Relaxed crystal structures

Y4C2Se (R-3m), relaxed in vdW-DF3-opt2:
{"group": "R-3m", "cell": {"a": 3.676, "c": 38.246}, "sites": [["Y", "6c", 0, 0, 0.1196], ["Y", "6c", 0, 0, 0.2833], ["C", "6c", 0, 0, 0.4201], ["Se", "3a", 0, 0, 0]]}

Ta3C2S2 (R-3m), relaxed in vdW-DF3-opt2:
{"group": "R-3m", "cell": {"a": 3.182, "c": 34.015}, "sites": [["Ta", "3a", 0, 0, 0], ["Ta", "6c", 0, 0, 0.4085], ["C", "6c", 0, 0, 0.7039], ["S", "6c", 0, 0, 0.7903]]}

Sn3Sb4 (R-3m), relaxed in vdW-DF3-opt2:
{"group": "R-3m", "cell": {"a": 4.365, "c": 38.05}, "sites": [["Sn", "3a", 0, 0, 0], ["Sn", "6c", 0, 0, 0.4248], ["Sb", "6c", 0, 0, 0.7155], ["Sb", "6c", 0, 0, 0.1456]]}

Sn3Sb2Te2 (R-3m), relaxed in vdW-DF3-opt2:
{"group": "R-3m", "cell": {"a": 4.326, "c": 39.022}, "sites": [["Sn", "3a", 0, 0, 0], ["Sn", "6c", 0, 0, 0.4257], ["Sb", "6c", 0, 0, 0.7108], ["Te", "6c", 0, 0, 0.1359]]}

Ta2Pb2CS2 (R-3m), relaxed in vdW-DF3-opt2:
{"group": "R-3m", "cell": {"a": 3.253, "c": 45.296}, "sites": [["C", "3a", 0, 0, 0], ["Ta", "6c", 0, 0, 0.3606], ["S", "6c", 0, 0, 0.0637], ["Pb", "6c", 0, 0, 0.1326]]}

Ta2Pb2CS2 (R-3m), relaxed in vdW-DF3-opt2:
{"group": "R-3m", "cell": {"a": 3.321, "c": 44.19}, "sites": [["C", "3a", 0, 0, 0], ["Ta", "6c", 0, 0, 0.3594], ["S", "6c", 0, 0, 0.7292], ["Pb", "6c", 0, 0, 0.7987]]}

Ta2Pb2CS2 (R-3m), relaxed in rev-vdW-DF2:
{"group": "R-3m", "cell": {"a": 3.326, "c": 44.284}, "sites": [["C", "3a", 0, 0, 0], ["Ta", "6c", 0, 0, 0.3593], ["S", "6c", 0, 0, 0.7291], ["Pb", "6c", 0, 0, 0.7988]]}

Ta2CBi2S2 (R-3m), relaxed in vdW-DF3-opt2:
{"group": "R-3m", "cell": {"a": 3.331, "c": 44.123}, "sites": [["C", "3a", 0, 0, 0], ["Ta", "6c", 0, 0, 0.3593], ["S", "6c", 0, 0, 0.7292], ["Bi", "6c", 0, 0, 0.8003]]}

Ta2Tl2CS2 (R-3m), relaxed in vdW-DF3-opt2:
{"group": "R-3m", "cell": {"a": 3.308, "c": 43.677}, "sites": [["C", "3a", 0, 0, 0], ["Ta", "6c", 0, 0, 0.3598], ["S", "6c", 0, 0, 0.7302], ["Tl", "6c", 0, 0, 0.7981]]}

Ta2In2CS2 (R-3m), relaxed in vdW-DF3-opt2:
{"group": "R-3m", "cell": {"a": 3.29, "c": 42.428}, "sites": [["C", "3a", 0, 0, 0], ["Ta", "6c", 0, 0, 0.3606], ["S", "6c", 0, 0, 0.7324], ["In", "6c", 0, 0, 0.7991]]}

Nb2In2CS2 (R-3m), relaxed in vdW-DF3-opt2:
{"group": "R-3m", "cell": {"a": 3.295, "c": 42.246}, "sites": [["C", "3a", 0, 0, 0], ["Nb", "6c", 0, 0, 0.3608], ["S", "6c", 0, 0, 0.733], ["In", "6c", 0, 0, 0.7986]]}

Ta2In2CS2 (R-3m), relaxed in vdW-DF3-opt2:
{"group": "R-3m", "cell": {"a": 3.291, "c": 41.668}, "sites": [["C", "3a", 0, 0, 0], ["Ta", "6c", 0, 0, 0.6945], ["S", "6c", 0, 0, 0.4005], ["In", "6c", 0, 0, 0.7987]]}

Ta2In2CS2 (R-3m), relaxed in vdW-DF3-opt2:
{"group": "R-3m", "cell": {"a": 3.281, "c": 42.969}, "sites": [["C", "3a", 0, 0, 0], ["Ta", "6c", 0, 0, 0.6937], ["S", "6c", 0, 0, 0.3984], ["In", "6c", 0, 0, 0.4637]]}
